Relaxed structures from a DFT study of Be on Mo's site at the coherent twin boundary on (112) in Mo (Im-3m)

They can include metastable forms and reference structures, such as a clean host or a free molecule. Learned potentials proposed many of the starting structures, and made any amorphous part.

A guest at one site (BeMo167), relaxed in r2SCAN with the slip held:
168
Lattice="0 -8.9119 0 8.1861 4.4559 0 0 0 36.1514" pbc="T T T"
Mo 0.905 -6.684 1.246
Mo 3.638 -6.684 1.246
Mo 0.908 -2.228 1.246
Mo 3.635 -2.228 1.245
Mo 6.364 -2.228 1.245
Mo 6.363 2.228 1.247
Mo 0 -4.454 2.535
Mo 2.728 -4.457 2.531
Mo 5.458 -4.453 2.532
Mo 0 -0.002 2.535
Mo 2.728 0.001 2.531
Mo 5.458 -0.003 2.532
Mo 1.824 -6.684 3.822
Mo 1.825 -2.228 3.829
Mo 4.551 -2.228 3.827
Mo 7.283 -2.228 3.82
Mo 4.549 2.228 3.836
Mo 7.28 2.228 3.82
Mo 0.921 -4.452 5.097
Mo 3.65 -4.462 5.102
Mo 6.379 -4.454 5.104
Mo 0.921 -0.004 5.097
Mo 3.65 0.006 5.102
Mo 6.379 -0.002 5.104
Mo 0.007 -6.684 6.396
Mo 2.703 -6.684 6.407
Mo 2.721 -2.228 6.39
Mo 5.45 -2.228 6.382
Mo 5.468 2.228 6.398
Mo 8.183 2.228 6.39
Mo 1.815 -4.472 7.649
Mo 4.551 -4.461 7.635
Mo 1.815 0.016 7.649
Mo 4.551 0.005 7.635
Mo 7.305 -4.426 7.658
Mo 7.305 -0.03 7.658
Be 0.864 -6.684 8.986
Mo 3.588 -6.684 8.986
Mo 0.894 -2.228 8.986
Mo 3.659 -2.228 8.986
Mo 6.333 -2.228 8.986
Mo 6.367 2.228 8.986
Mo 1.815 -4.472 10.323
Mo 4.551 -4.461 10.337
Mo 7.305 -4.426 10.314
Mo 1.815 0.016 10.323
Mo 4.551 0.005 10.337
Mo 7.305 -0.03 10.314
Mo 0.007 -6.684 11.576
Mo 2.703 -6.684 11.565
Mo 2.721 -2.228 11.582
Mo 5.45 -2.228 11.59
Mo 5.468 2.228 11.574
Mo 8.183 2.228 11.582
Mo 0.921 -4.452 12.875
Mo 3.65 -4.462 12.87
Mo 6.379 -4.454 12.868
Mo 0.921 -0.004 12.875
Mo 3.65 0.006 12.87
Mo 6.379 -0.002 12.868
Mo 1.825 -2.228 14.143
Mo 4.551 -2.228 14.145
Mo 4.549 2.228 14.136
Mo 1.824 -6.684 14.15
Mo 7.283 -2.228 14.152
Mo 7.28 2.228 14.152
Mo 0 -4.454 15.437
Mo 2.728 -4.457 15.441
Mo 5.458 -4.453 15.44
Mo 0 -0.002 15.437
Mo 2.728 0.001 15.441
Mo 5.458 -0.003 15.44
Mo 0.905 -6.684 16.726
Mo 3.638 -6.684 16.726
Mo 0.908 -2.228 16.726
Mo 3.635 -2.228 16.727
Mo 6.364 -2.228 16.727
Mo 6.363 2.228 16.725
Mo 1.816 -4.456 18.012
Mo 4.545 -4.456 18.015
Mo 7.274 -4.456 18.015
Mo 1.816 0 18.012
Mo 4.545 0.001 18.015
Mo 7.274 0 18.015
Mo 2.725 -6.684 19.3
Mo 2.726 -2.228 19.301
Mo 5.455 -2.228 19.299
Mo 8.184 -2.228 19.299
Mo 5.454 2.228 19.301
Mo 8.183 2.228 19.299
Mo 0.908 -4.456 20.588
Mo 3.637 -4.456 20.588
Mo 6.365 -4.456 20.588
Mo 0.908 0 20.588
Mo 3.637 0 20.588
Mo 6.365 0 20.588
Mo 1.814 -6.684 21.879
Mo 1.812 -2.228 21.88
Mo 4.542 -2.228 21.879
Mo 7.27 -2.228 21.879
Mo 4.542 2.228 21.879
Mo 7.27 2.228 21.88
Mo 2.719 -4.456 23.16
Mo 5.447 -4.456 23.16
Mo 8.176 -4.455 23.16
Mo 2.719 0.001 23.16
Mo 5.447 0 23.16
Mo 8.176 0 23.16
Mo 0.916 -6.684 24.449
Mo 3.645 -6.684 24.449
Mo 0.917 -2.228 24.448
Mo 3.646 -2.228 24.449
Mo 6.374 -2.228 24.449
Mo 6.374 2.228 24.449
Mo 1.817 -4.456 25.704
Mo 4.546 -4.456 25.704
Mo 7.275 -4.456 25.704
Mo 1.817 0 25.704
Mo 4.546 0 25.704
Mo 7.275 0 25.704
Mo 0.021 -6.684 27.062
Mo 2.751 -6.684 27.062
Mo 0.02 -2.228 27.062
Mo 2.749 -2.228 27.062
Mo 5.478 -2.228 27.062
Mo 5.478 2.228 27.062
Mo 1.817 -4.456 28.42
Mo 4.546 -4.456 28.42
Mo 7.275 -4.456 28.419
Mo 1.817 0 28.42
Mo 4.546 0 28.42
Mo 7.275 0 28.419
Mo 0.916 -6.684 29.674
Mo 3.645 -6.684 29.674
Mo 0.917 -2.228 29.675
Mo 3.646 -2.228 29.675
Mo 6.374 -2.228 29.674
Mo 6.374 2.228 29.675
Mo 2.719 -4.456 30.963
Mo 5.447 -4.456 30.963
Mo 8.176 -4.455 30.963
Mo 2.719 0.001 30.963
Mo 5.447 0 30.963
Mo 8.176 0 30.963
Mo 1.814 -6.684 32.244
Mo 1.812 -2.228 32.244
Mo 4.542 -2.228 32.244
Mo 7.27 -2.228 32.244
Mo 4.542 2.228 32.245
Mo 7.27 2.228 32.244
Mo 0.908 -4.456 33.535
Mo 3.637 -4.456 33.536
Mo 6.365 -4.456 33.535
Mo 0.908 0 33.535
Mo 3.637 0 33.536
Mo 6.365 0 33.535
Mo 2.725 -6.684 34.823
Mo 2.726 -2.228 34.823
Mo 5.455 -2.228 34.824
Mo 8.184 -2.228 34.824
Mo 5.454 2.228 34.822
Mo 8.183 2.228 34.824
Mo 1.816 -4.456 36.111
Mo 4.545 -4.456 36.108
Mo 7.274 -4.456 36.108
Mo 1.816 0 36.111
Mo 4.545 0.001 36.108
Mo 7.274 0 36.108

A guest at one site (BeMo167), relaxed in r2SCAN with the slip held:
168
Lattice="0 -8.9119 0 8.1861 4.4559 0 0 0 36.1514" pbc="T T T"
Mo 0.908 -6.683 1.25
Mo 3.639 -6.686 1.25
Mo 0.908 -2.229 1.25
Mo 3.639 -2.226 1.25
Mo 6.369 -2.229 1.25
Mo 6.369 2.229 1.25
Mo 2.731 -4.456 2.542
Mo 5.458 -4.456 2.54
Mo 0.005 0 2.537
Mo 2.73 0 2.529
Mo 8.183 0 2.535
Mo 5.447 0 2.555
Mo 1.831 -6.676 3.825
Mo 1.831 -2.236 3.825
Mo 4.56 -2.219 3.827
Mo 7.284 -2.225 3.826
Mo 4.56 2.219 3.827
Mo 7.284 2.225 3.826
Mo 0.916 -4.456 5.106
Mo 3.661 -4.456 5.105
Mo 6.375 -4.456 5.105
Mo 0.918 0 5.088
Mo 6.397 0 5.12
Mo 3.611 0 5.163
Mo 0.025 -6.728 6.406
Mo 2.731 -6.679 6.388
Mo 0.025 -2.184 6.406
Mo 2.731 -2.233 6.388
Mo 5.464 -2.228 6.39
Mo 5.464 2.228 6.39
Be 1.826 0 7.525
Mo 1.825 -4.456 7.618
Mo 4.583 -4.456 7.644
Mo 7.316 -4.456 7.643
Mo 4.551 0 7.648
Mo 7.289 0 7.645
Mo 0.9 -6.708 8.979
Mo 3.614 -6.698 8.952
Mo 0.9 -2.204 8.979
Mo 3.614 -2.214 8.952
Mo 6.36 -2.229 8.993
Mo 6.36 2.229 8.993
Mo 1.81 0 10.206
Mo 1.814 -4.456 10.321
Mo 4.527 -4.456 10.334
Mo 7.259 -4.456 10.35
Mo 4.564 0 10.339
Mo 7.293 0 10.336
Mo 2.719 -6.696 11.58
Mo 2.719 -2.216 11.58
Mo 5.447 -2.227 11.588
Mo 8.183 -2.232 11.575
Mo 5.447 2.227 11.588
Mo 8.183 2.232 11.575
Mo 0.913 0 12.849
Mo 3.631 0 12.846
Mo 0.921 -4.456 12.867
Mo 3.638 -4.456 12.86
Mo 6.369 -4.456 12.875
Mo 6.38 0 12.873
Mo 1.823 -6.684 14.145
Mo 1.823 -2.228 14.145
Mo 7.282 -2.23 14.147
Mo 7.282 2.23 14.147
Mo 4.551 -2.224 14.15
Mo 4.551 2.224 14.15
Mo -0.001 -4.456 15.442
Mo 2.727 -4.456 15.438
Mo 5.453 -4.456 15.439
Mo 0.001 0 15.44
Mo 2.722 0 15.437
Mo 5.452 0 15.434
Mo 0.908 -6.684 16.727
Mo 3.637 -6.685 16.727
Mo 0.908 -2.228 16.727
Mo 3.637 -2.227 16.727
Mo 6.367 -2.228 16.729
Mo 6.367 2.228 16.729
Mo 1.82 -4.456 18.014
Mo 4.548 -4.456 18.014
Mo 7.276 -4.456 18.013
Mo 1.821 0 18.012
Mo 4.547 0 18.013
Mo 7.275 0 18.012
Mo 0.002 -6.684 19.3
Mo 2.73 -6.684 19.299
Mo 0.002 -2.228 19.3
Mo 2.73 -2.228 19.299
Mo 5.458 -2.228 19.3
Mo 5.458 2.228 19.3
Mo 0.911 -4.456 20.587
Mo 3.641 -4.456 20.588
Mo 6.37 -4.456 20.588
Mo 0.912 0 20.588
Mo 3.642 0 20.587
Mo 6.37 0 20.588
Mo 1.817 -6.684 21.88
Mo 1.817 -2.228 21.88
Mo 4.545 -2.228 21.88
Mo 7.274 -2.228 21.88
Mo 4.545 2.228 21.88
Mo 7.274 2.228 21.88
Mo 2.722 -4.456 23.161
Mo 5.451 -4.456 23.16
Mo 8.18 -4.456 23.16
Mo 2.722 0 23.161
Mo 5.451 0 23.161
Mo 8.18 0 23.161
Mo 0.919 -6.684 24.449
Mo 3.648 -6.684 24.45
Mo 0.919 -2.228 24.449
Mo 3.648 -2.228 24.45
Mo 6.377 -2.228 24.449
Mo 6.377 2.228 24.449
Mo 1.82 -4.456 25.705
Mo 4.548 -4.456 25.705
Mo 7.277 -4.456 25.705
Mo 1.82 0 25.706
Mo 4.549 0 25.705
Mo 7.277 0 25.705
Mo 0.014 -6.684 27.062
Mo 2.741 -6.684 27.063
Mo 0.014 -2.228 27.062
Mo 2.741 -2.228 27.063
Mo 5.472 -2.228 27.063
Mo 5.472 2.228 27.063
Mo 1.808 -4.456 28.421
Mo 4.537 -4.456 28.423
Mo 7.266 -4.456 28.42
Mo 1.807 0 28.423
Mo 4.539 0 28.421
Mo 7.265 0 28.423
Mo 0.91 -6.684 29.677
Mo 3.639 -6.685 29.677
Mo 0.91 -2.228 29.677
Mo 3.639 -2.227 29.677
Mo 6.367 -2.228 29.677
Mo 6.367 2.228 29.677
Mo 2.713 -4.456 30.967
Mo 5.441 -4.456 30.965
Mo 8.17 -4.456 30.969
Mo 2.714 0 30.966
Mo 5.441 0 30.967
Mo 8.171 0 30.966
Mo 1.809 -6.683 32.246
Mo 1.809 -2.228 32.246
Mo 4.539 -2.229 32.248
Mo 7.266 -2.228 32.246
Mo 4.539 2.229 32.248
Mo 7.266 2.228 32.246
Mo 0.905 -4.456 33.54
Mo 3.634 -4.456 33.538
Mo 6.363 -4.456 33.54
Mo 0.905 0 33.537
Mo 3.632 0 33.541
Mo 6.363 0 33.538
Mo 2.725 -6.685 34.828
Mo 2.725 -2.227 34.828
Mo 5.452 -2.227 34.825
Mo 8.183 -2.228 34.826
Mo 5.452 2.227 34.825
Mo 8.183 2.228 34.826
Mo 1.818 -4.456 36.115
Mo 4.544 -4.456 36.116
Mo 7.272 -4.456 36.113
Mo 1.818 0 36.12
Mo 4.547 0 36.115
Mo 7.27 0 36.117

A guest at one site (BeMo167), relaxed in r2SCAN with the slip held:
168
Lattice="0 -8.9119 0 8.1861 4.4559 0 0 0 36.1514" pbc="T T T"
Mo 0.913 -6.684 1.24
Mo 6.368 2.228 1.245
Mo 3.632 -6.684 1.259
Mo 0.912 -2.228 1.251
Mo 3.64 -2.228 1.251
Mo 6.372 -2.228 1.253
Mo 2.734 -4.463 2.529
Mo 5.456 -4.458 2.532
Mo 0.002 -4.449 2.53
Mo 0.002 -0.007 2.53
Mo 2.734 0.007 2.529
Mo 5.456 0.003 2.532
Mo 1.825 -2.228 3.821
Mo 4.544 -2.228 3.823
Mo 7.281 -2.228 3.809
Mo 4.574 2.228 3.832
Mo 7.271 2.228 3.82
Mo 1.795 -6.684 3.858
Mo 3.643 -4.456 5.095
Mo 0.915 -4.448 5.085
Mo 6.399 -4.413 5.12
Mo 0.915 -0.008 5.085
Mo 3.643 0 5.095
Mo 6.399 -0.043 5.12
Be 0 -6.684 6.354
Mo 2.72 -6.684 6.368
Mo 2.711 -2.228 6.383
Mo 5.437 -2.228 6.376
Mo 5.439 2.228 6.382
Mo 8.166 2.228 6.374
Mo 1.771 -4.497 7.599
Mo 4.536 -4.459 7.632
Mo 7.261 -4.452 7.63
Mo 1.771 0.041 7.599
Mo 4.536 0.003 7.632
Mo 7.261 -0.004 7.63
Mo 6.371 -2.228 8.937
Mo 0.903 -6.684 8.958
Mo 3.629 -6.684 8.978
Mo 0.902 -2.228 8.974
Mo 3.608 -2.228 8.969
Mo 6.354 2.228 8.976
Mo 1.837 -4.458 10.327
Mo 4.564 -4.454 10.336
Mo 7.296 -4.457 10.33
Mo 1.837 0.002 10.327
Mo 4.564 -0.002 10.336
Mo 7.296 0.001 10.33
Mo 2.726 -6.684 11.581
Mo 0 -2.228 11.575
Mo 2.725 -2.228 11.585
Mo 5.462 -2.228 11.578
Mo 8.183 -2.228 11.576
Mo 5.458 2.228 11.586
Mo 0.925 -4.457 12.87
Mo 3.654 -4.454 12.87
Mo 6.385 -4.455 12.87
Mo 0.925 0.002 12.87
Mo 3.654 -0.002 12.87
Mo 6.385 -0.001 12.87
Mo 1.825 -6.684 14.149
Mo 7.285 -2.228 14.149
Mo 1.826 -2.228 14.15
Mo 4.556 -2.228 14.152
Mo 4.554 2.228 14.152
Mo 7.284 2.228 14.15
Mo 0 -4.456 15.445
Mo 2.729 -4.455 15.444
Mo 5.457 -4.455 15.444
Mo 0 0 15.445
Mo 2.729 0 15.444
Mo 5.457 -0.001 15.444
Mo 0.908 -6.684 16.73
Mo 3.637 -6.684 16.731
Mo 0.908 -2.228 16.731
Mo 3.636 -2.228 16.73
Mo 6.366 -2.228 16.731
Mo 6.365 2.228 16.731
Mo 1.817 -4.456 18.017
Mo 4.546 -4.456 18.017
Mo 7.274 -4.455 18.017
Mo 1.817 0 18.017
Mo 4.546 0 18.017
Mo 7.274 0 18.017
Mo 2.726 -6.684 19.303
Mo 2.726 -2.228 19.303
Mo 5.454 -2.228 19.303
Mo 8.183 -2.228 19.303
Mo 5.454 2.228 19.303
Mo 8.184 2.228 19.303
Mo 0.907 -4.456 20.591
Mo 3.635 -4.456 20.591
Mo 6.364 -4.456 20.591
Mo 0.907 0 20.591
Mo 3.635 0 20.591
Mo 6.364 0 20.591
Mo 1.81 -6.684 21.883
Mo 1.81 -2.228 21.882
Mo 4.538 -2.228 21.882
Mo 7.267 -2.228 21.883
Mo 4.538 2.228 21.883
Mo 7.267 2.228 21.883
Mo 2.714 -4.456 23.163
Mo 5.443 -4.456 23.164
Mo 8.172 -4.456 23.164
Mo 2.714 0 23.163
Mo 5.443 0 23.164
Mo 8.172 0 23.164
Mo 0.911 -6.684 24.452
Mo 3.639 -6.684 24.451
Mo 0.911 -2.228 24.451
Mo 3.64 -2.228 24.451
Mo 6.368 -2.228 24.451
Mo 6.368 2.228 24.452
Mo 1.81 -4.456 25.707
Mo 4.538 -4.456 25.706
Mo 7.267 -4.456 25.706
Mo 1.81 0 25.707
Mo 4.538 0 25.706
Mo 7.267 0 25.706
Mo 0.009 -6.684 27.064
Mo 2.739 -6.684 27.065
Mo 0.011 -2.228 27.065
Mo 2.739 -2.228 27.063
Mo 5.468 -2.228 27.064
Mo 5.468 2.228 27.066
Mo 1.818 -4.457 28.421
Mo 4.548 -4.455 28.422
Mo 7.276 -4.455 28.422
Mo 1.818 0.001 28.421
Mo 4.548 -0.001 28.422
Mo 7.276 -0.001 28.422
Mo 0.921 -6.684 29.679
Mo 3.649 -6.684 29.679
Mo 0.92 -2.228 29.678
Mo 3.647 -2.228 29.678
Mo 6.377 -2.228 29.68
Mo 6.377 2.228 29.678
Mo 2.725 -4.455 30.967
Mo 5.452 -4.456 30.966
Mo 8.182 -4.457 30.965
Mo 2.725 -0.001 30.967
Mo 5.452 0 30.966
Mo 8.182 0.001 30.965
Mo 1.817 -6.684 32.247
Mo 1.818 -2.228 32.246
Mo 4.549 -2.228 32.249
Mo 7.276 -2.228 32.245
Mo 4.548 2.228 32.246
Mo 7.276 2.228 32.247
Mo 0.916 -4.457 33.539
Mo 3.642 -4.456 33.536
Mo 6.374 -4.457 33.536
Mo 0.916 0.001 33.539
Mo 3.642 0 33.536
Mo 6.374 0.001 33.536
Mo 0.003 -6.684 34.831
Mo 2.736 -6.684 34.828
Mo 0.007 -2.228 34.828
Mo 2.734 -2.228 34.827
Mo 5.461 -2.228 34.825
Mo 5.46 2.228 34.829
Mo 1.825 -4.458 36.113
Mo 4.557 -4.454 36.112
Mo 7.281 -4.455 36.115
Mo 1.825 0.002 36.113
Mo 4.557 -0.002 36.112
Mo 7.281 -0.001 36.115

A guest at one site (BeMo167), relaxed in r2SCAN with the slip held:
168
Lattice="0 -8.9119 0 8.1861 4.4559 0 0 0 36.1514" pbc="T T T"
Be 0.909 -6.684 1.235
Mo 3.643 -6.684 1.233
Mo 0.91 -2.228 1.235
Mo 3.644 -2.228 1.236
Mo 6.365 -2.228 1.234
Mo 6.36 2.228 1.23
Mo 2.7 -4.497 2.493
Mo 5.457 -4.456 2.517
Mo 2.7 0.041 2.493
Mo 5.457 0 2.517
Mo 8.182 0.01 2.514
Mo 8.182 4.446 2.514
Mo 1.819 -6.684 3.8
Mo 1.831 -2.228 3.8
Mo 4.53 -2.228 3.79
Mo 7.311 -2.228 3.756
Mo 4.558 2.228 3.801
Mo 7.278 2.228 3.797
Mo 0.915 -4.452 5.076
Mo 3.646 -4.454 5.076
Mo 6.372 -4.449 5.077
Mo 0.915 -0.003 5.076
Mo 3.646 -0.002 5.076
Mo 6.372 -0.007 5.077
Mo 5.459 -2.228 6.347
Mo 2.717 -6.684 6.356
Mo 2.721 -2.228 6.364
Mo 8.176 -2.228 6.365
Mo 5.451 2.228 6.356
Mo 8.178 2.228 6.358
Mo 1.822 -4.457 7.614
Mo 4.548 -4.457 7.614
Mo 7.277 -4.455 7.617
Mo 1.822 0.001 7.614
Mo 4.548 0.001 7.614
Mo 7.277 -0.001 7.617
Mo 0.901 -6.684 8.973
Mo 3.631 -6.684 8.973
Mo 0.901 -2.228 8.975
Mo 3.631 -2.228 8.971
Mo 6.357 -2.228 8.971
Mo 6.359 2.228 8.976
Mo 1.825 -4.455 10.334
Mo 4.556 -4.456 10.336
Mo 7.283 -4.455 10.334
Mo 1.825 -0.001 10.334
Mo 4.556 0 10.336
Mo 7.283 0 10.334
Mo 2.723 -6.684 11.586
Mo 2.724 -2.228 11.588
Mo 5.452 -2.228 11.587
Mo 8.181 -2.228 11.588
Mo 5.452 2.228 11.587
Mo 8.181 2.228 11.588
Mo 0.921 -4.455 12.876
Mo 3.65 -4.456 12.875
Mo 6.378 -4.456 12.877
Mo 0.921 0 12.876
Mo 3.65 0 12.875
Mo 6.378 0 12.877
Mo 1.825 -6.684 14.156
Mo 1.825 -2.228 14.156
Mo 4.553 -2.228 14.156
Mo 7.282 -2.228 14.156
Mo 4.554 2.228 14.156
Mo 7.282 2.228 14.156
Mo 0 -4.456 15.449
Mo 2.728 -4.456 15.449
Mo 5.457 -4.456 15.449
Mo 0 0 15.449
Mo 2.728 0 15.449
Mo 5.457 0 15.449
Mo 0.909 -6.684 16.737
Mo 3.638 -6.684 16.737
Mo 0.909 -2.228 16.736
Mo 3.637 -2.228 16.736
Mo 6.366 -2.228 16.737
Mo 6.367 2.228 16.736
Mo 1.819 -4.456 18.022
Mo 4.548 -4.456 18.022
Mo 7.277 -4.456 18.022
Mo 1.819 0 18.022
Mo 4.548 0 18.022
Mo 7.277 0 18.022
Mo 0 -6.684 19.308
Mo 2.729 -6.684 19.308
Mo 0.001 -2.228 19.308
Mo 2.729 -2.228 19.308
Mo 5.458 -2.228 19.308
Mo 5.458 2.228 19.308
Mo 0.91 -4.456 20.596
Mo 3.639 -4.456 20.596
Mo 6.367 -4.456 20.596
Mo 0.91 0 20.596
Mo 3.639 0 20.596
Mo 6.367 0 20.596
Mo 1.813 -6.684 21.888
Mo 1.814 -2.228 21.888
Mo 4.542 -2.228 21.888
Mo 7.271 -2.228 21.888
Mo 4.542 2.228 21.888
Mo 7.271 2.228 21.888
Mo 2.718 -4.456 23.169
Mo 5.447 -4.456 23.168
Mo 8.175 -4.456 23.169
Mo 2.718 0 23.169
Mo 5.447 0 23.168
Mo 8.175 0 23.169
Mo 0.913 -6.684 24.457
Mo 3.643 -6.684 24.456
Mo 0.913 -2.228 24.457
Mo 3.642 -2.228 24.457
Mo 6.371 -2.228 24.457
Mo 6.372 2.228 24.457
Mo 1.812 -4.456 25.712
Mo 4.541 -4.456 25.711
Mo 7.269 -4.456 25.712
Mo 1.812 0 25.712
Mo 4.541 0 25.711
Mo 7.269 0 25.712
Mo 0.008 -6.684 27.07
Mo 2.735 -6.684 27.069
Mo 0.008 -2.228 27.071
Mo 2.738 -2.228 27.07
Mo 5.467 -2.228 27.07
Mo 5.465 2.228 27.07
Mo 1.814 -4.457 28.429
Mo 4.542 -4.457 28.424
Mo 7.272 -4.457 28.427
Mo 1.814 0.001 28.429
Mo 4.542 0.001 28.424
Mo 7.272 0.001 28.427
Mo 0.913 -6.684 29.687
Mo 3.647 -6.684 29.686
Mo 0.918 -2.228 29.685
Mo 3.645 -2.228 29.684
Mo 6.371 -2.228 29.683
Mo 6.371 2.228 29.688
Mo 2.722 -4.458 30.972
Mo 5.453 -4.454 30.973
Mo 8.178 -4.455 30.974
Mo 2.722 0.002 30.972
Mo 5.453 -0.002 30.973
Mo 8.178 -0.001 30.974
Mo 1.817 -6.684 32.247
Mo 1.816 -2.228 32.257
Mo 4.543 -2.228 32.258
Mo 7.276 -2.228 32.258
Mo 4.536 2.228 32.265
Mo 7.273 2.228 32.251
Mo 0.914 -4.451 33.542
Mo 3.644 -4.463 33.539
Mo 6.368 -4.459 33.54
Mo 0.914 -0.005 33.542
Mo 3.644 0.007 33.539
Mo 6.368 0.003 33.54
Mo 0.004 -6.684 34.822
Mo 2.731 -2.228 34.831
Mo 5.452 -2.228 34.826
Mo 5.48 2.228 34.835
Mo 8.18 2.228 34.825
Mo 2.699 -6.684 34.869
Mo 4.549 -4.456 36.102
Mo 1.821 -4.449 36.105
Mo 7.307 -4.414 36.128
Mo 1.821 -0.007 36.105
Mo 4.549 0 36.102
Mo 7.307 -0.041 36.128

A guest at one site (BeMo167), relaxed in r2SCAN with the slip held:
168
Lattice="0 -8.9119 0 8.1861 4.4559 0 0 0 36.1514" pbc="T T T"
Mo 0.906 -6.676 1.229
Mo 3.608 -6.725 1.206
Mo 0.906 -2.236 1.229
Mo 3.608 -2.186 1.206
Mo 6.366 -2.227 1.229
Mo 6.366 2.227 1.229
Mo 2.734 -4.456 2.51
Mo 5.433 -4.456 2.499
Mo 0.029 0 2.467
Mo 2.721 0 2.512
Mo 5.461 0 2.509
Mo 8.183 0 2.506
Mo 1.819 -6.68 3.797
Mo 1.819 -2.232 3.797
Mo 4.551 -2.23 3.797
Mo 7.274 -2.234 3.799
Mo 4.551 2.23 3.797
Mo 7.274 2.234 3.799
Mo 0.915 -4.456 5.07
Mo 3.645 -4.456 5.076
Mo 6.382 -4.456 5.062
Mo 0.914 0 5.077
Mo 3.645 0 5.067
Mo 6.374 0 5.07
Mo 2.719 -6.684 6.36
Mo 2.719 -2.228 6.36
Mo 5.445 -2.227 6.363
Mo 8.176 -2.23 6.363
Mo 5.445 2.227 6.363
Mo 8.176 2.23 6.363
Mo 1.821 -4.456 7.618
Mo 4.554 -4.456 7.615
Mo 7.278 -4.456 7.616
Mo 1.826 0 7.609
Mo 4.55 0 7.621
Mo 7.278 0 7.619
Mo 0.901 -6.685 8.976
Mo 3.629 -6.683 8.978
Mo 0.901 -2.227 8.976
Mo 3.629 -2.229 8.978
Mo 6.359 -2.227 8.979
Mo 6.359 2.227 8.979
Mo 1.828 -4.456 10.336
Mo 4.555 -4.456 10.334
Mo 7.283 -4.456 10.335
Mo 1.827 0 10.333
Mo 4.557 0 10.335
Mo 7.287 0 10.336
Mo 2.725 -6.685 11.589
Mo 2.725 -2.227 11.589
Mo 5.454 -2.228 11.59
Mo 8.182 -2.228 11.589
Mo 5.454 2.228 11.59
Mo 8.182 2.228 11.589
Mo 0.922 -4.456 12.879
Mo 3.65 -4.456 12.878
Mo 6.378 -4.456 12.878
Mo 0.922 0 12.877
Mo 3.649 0 12.878
Mo 6.379 0 12.878
Mo 1.825 -6.684 14.158
Mo 1.825 -2.228 14.158
Mo 4.554 -2.228 14.158
Mo 7.283 -2.228 14.158
Mo 4.554 2.228 14.158
Mo 7.283 2.228 14.158
Mo 0 -4.456 15.45
Mo 2.728 -4.456 15.45
Mo 5.457 -4.456 15.451
Mo 0 0 15.45
Mo 2.728 0 15.45
Mo 5.457 0 15.45
Mo 0.909 -6.684 16.738
Mo 3.638 -6.684 16.738
Mo 0.909 -2.228 16.738
Mo 3.638 -2.228 16.738
Mo 6.367 -2.228 16.738
Mo 6.367 2.228 16.738
Mo 1.819 -4.456 18.024
Mo 4.548 -4.456 18.024
Mo 7.276 -4.456 18.024
Mo 1.819 0 18.024
Mo 4.548 0 18.024
Mo 7.277 0 18.024
Mo 0 -6.684 19.31
Mo 2.729 -6.684 19.309
Mo 0 -2.228 19.31
Mo 2.729 -2.228 19.309
Mo 5.458 -2.228 19.309
Mo 5.458 2.228 19.309
Mo 0.91 -4.456 20.597
Mo 3.638 -4.456 20.598
Mo 6.367 -4.456 20.597
Mo 0.91 0 20.597
Mo 3.638 0 20.598
Mo 6.367 0 20.597
Mo 1.813 -6.684 21.89
Mo 1.813 -2.228 21.89
Mo 4.542 -2.228 21.889
Mo 7.27 -2.228 21.889
Mo 4.542 2.228 21.889
Mo 7.27 2.228 21.889
Mo 2.716 -4.456 23.169
Mo 5.446 -4.456 23.169
Mo 8.175 -4.456 23.17
Mo 2.717 0 23.17
Mo 5.446 0 23.17
Mo 8.175 0 23.17
Mo 0.913 -6.685 24.459
Mo 3.642 -6.683 24.458
Mo 0.913 -2.227 24.459
Mo 3.642 -2.228 24.458
Mo 6.371 -2.228 24.457
Mo 6.371 2.228 24.457
Mo 1.811 -4.456 25.712
Mo 4.538 -4.456 25.712
Mo 7.267 -4.456 25.713
Mo 1.812 0 25.715
Mo 4.541 0 25.712
Mo 7.27 0 25.714
Mo 0.009 -6.683 27.069
Mo 2.737 -6.685 27.072
Mo 0.009 -2.229 27.069
Mo 2.737 -2.227 27.072
Mo 5.465 -2.229 27.069
Mo 5.465 2.229 27.069
Mo 1.817 -4.456 28.43
Mo 4.547 -4.456 28.429
Mo 7.274 -4.456 28.427
Mo 1.812 0 28.438
Mo 4.547 0 28.432
Mo 7.27 0 28.433
Mo 0.919 -6.684 29.688
Mo 3.648 -6.686 29.685
Mo 0.919 -2.228 29.688
Mo 3.648 -2.226 29.685
Mo 6.379 -2.229 29.685
Mo 6.379 2.229 29.685
Mo 2.723 -4.456 30.978
Mo 5.45 -4.456 30.978
Mo 8.179 -4.456 30.981
Mo 2.725 0 30.97
Mo 5.442 0 30.985
Mo 8.18 0 30.972
Mo 4.55 -2.222 32.249
Mo 4.55 2.222 32.249
Mo 1.819 -6.68 32.251
Mo 1.819 -2.232 32.251
Mo 7.273 -2.226 32.251
Mo 7.273 2.226 32.251
Mo 0.905 -4.456 33.538
Mo 3.642 -4.456 33.542
Mo 6.363 -4.456 33.539
Mo 0.918 0 33.536
Mo 6.391 0 33.549
Mo 3.61 0 33.581
Mo 0.031 -6.725 34.842
Mo 2.733 -6.676 34.819
Mo 0.031 -2.186 34.842
Mo 2.733 -2.236 34.819
Mo 5.458 -2.229 34.818
Mo 5.458 2.229 34.818
Mo 1.819 -4.456 36.1
Mo 4.554 -4.456 36.102
Mo 7.274 -4.456 36.101
Be 1.819 0 36.1
Mo 4.55 0 36.099
Mo 7.27 0 36.097
